Relaxed crystal structures

V4Si4O13 (P-1), relaxed in r2SCAN+U+rVV10:
{"group": "P-1", "cell": {"a": 6.789, "b": 7.688, "c": 9.925, "alpha": 68.42, "beta": 80.27, "gamma": 77.27}, "sites": [["V", "2i", 0.079, 0.1953, 0.4878], ["V", "2i", 0.0708, 0.5509, 0.1258], ["V", "2i", 0.4182, 0.8036, 0.5109], ["V", "2i", 0.4168, 0.4598, 0.8804], ["Si", "2i", 0.1173, 0.8539, 0.7903], ["Si", "2i", 0.2331, 0.8383, 0.2217], ["Si", "2i", 0.2321, 0.4173, 0.6686], ["Si", "2i", 0.4324, 0.1474, 0.2071], ["O", "2i", 0.0002, 0.5333, 0.6517], ["O", "2i", 0.0226, 0.9743, 0.1671], ["O", "2i", 0.0759, 0.6419, 0.8942], ["O", "2i", 0.1255, 0.8949, 0.6161], ["O", "2i", 0.2061, 0.3146, 0.8487], ["O", "2i", 0.2165, 0.7616, 0.3975], ["O", "2i", 0.283, 0.6839, 0.1419], ["O", "2i", 0.3048, 0.2701, 0.5795], ["O", "2i", 0.3327, 0.8502, 0.8323], ["O", "2i", 0.3369, 0.3627, 0.1106], ["O", "2i", 0.3794, 0.1004, 0.3831], ["O", "2i", 0.3978, -0.0204, 0.1596], ["O", "2i", 0.4001, 0.5518, 0.654]]}

NiV2O6 (P-1), relaxed in r2SCAN+U+rVV10:
{"group": "P-1", "cell": {"a": 4.772, "b": 7.11, "c": 8.741, "alpha": 102.09, "beta": 90.19, "gamma": 94.7}, "sites": [["Ni", "1a", 0, 0, 0], ["Ni", "2i", 0.0084, 0.0125, 0.6672], ["V", "2i", 0.1151, 0.5816, 0.763], ["V", "2i", 0.4514, 0.715, 0.1069], ["V", "2i", 0.4534, 0.7145, 0.4687], ["O", "2i", 0.1133, 0.8234, 0.8014], ["O", "2i", 0.1666, 0.8462, 0.1398], ["O", "2i", 0.1663, 0.8446, 0.4801], ["O", "2i", 0.2148, 0.5249, 0.2541], ["O", "2i", 0.2911, 0.5213, 0.584], ["O", "2i", 0.2907, 0.5233, 0.9228], ["O", "2i", 0.3467, 0.1656, 0.389], ["O", "2i", 0.3487, 0.1647, 0.9941], ["O", "2i", 0.3648, 0.2084, 0.6998]]}

SrV2O5 (Pmmn), relaxed in r2SCAN+U+rVV10:
{"group": "Pmmn", "origin": 2, "cell": {"a": 3.709, "b": 11.192, "c": 5.005}, "sites": [["Sr", "2a", 0.25, 0.25, 0.1361], ["V", "4e", 0.25, 0.5941, 0.3862], ["O", "2b", 0.25, 0.75, 0.5356], ["O", "4e", 0.25, 0.0741, 0.4894], ["O", "4e", 0.25, 0.614, 0.0598]]}

Pb2V2O7 (P21/c), relaxed in r2SCAN+U+rVV10:
{"group": "P2_1/c", "cell": {"a": 7.056, "b": 7.095, "c": 13.363, "beta": 106.12}, "sites": [["Pb", "4e", 0.0502, 0.093, 0.3661], ["Pb", "4e", 0.3335, 0.1848, 0.1569], ["V", "4e", 0.2054, 0.5596, 0.3921], ["V", "4e", 0.3863, 0.6773, 0.0851], ["O", "4e", -0.002, 0.1974, 0.1592], ["O", "4e", 0.1509, 0.1205, 0.9623], ["O", "4e", 0.2152, 0.5, 0.0476], ["O", "4e", 0.2755, 0.0254, 0.7921], ["O", "4e", 0.2961, 0.6761, 0.6583], ["O", "4e", 0.3975, 0.0823, 0.3461], ["O", "4e", 0.4055, 0.6993, 0.471]]}

Sc3VO6 (R-3), relaxed in r2SCAN+U+rVV10:
{"group": "R-3", "cell": {"a": 8.8, "c": 10.214}, "sites": [["Sc", "18f", 0.0428, 0.2679, 0.2044], ["V", "3a", 0, 0, 0], ["V", "3b", 0, 0, 0.5], ["O", "18f", 0.0239, 0.2098, 0.4], ["O", "18f", 0.0271, 0.1875, 0.8768]]}

Sc3VO6 (Ia-3), relaxed in r2SCAN+U+rVV10:
{"group": "Ia-3", "cell": {"a": 9.712}, "sites": [["V", "8b", 0.25, 0.25, 0.25], ["Sc", "24d", 0.9616, 0, 0.25], ["O", "48e", 0.3887, 0.1581, 0.3803]]}

Mg2VO3 (P-3m1), relaxed in r2SCAN+U+rVV10:
{"group": "P-3m1", "cell": {"a": 2.974, "c": 7.411}, "sites": [["Mg", "2d", "1/3", "2/3", 0.3367], ["V", "1a", 0, 0, 0], ["O", "1b", 0, 0, 0.5], ["O", "2d", "1/3", "2/3", 0.8229]]}
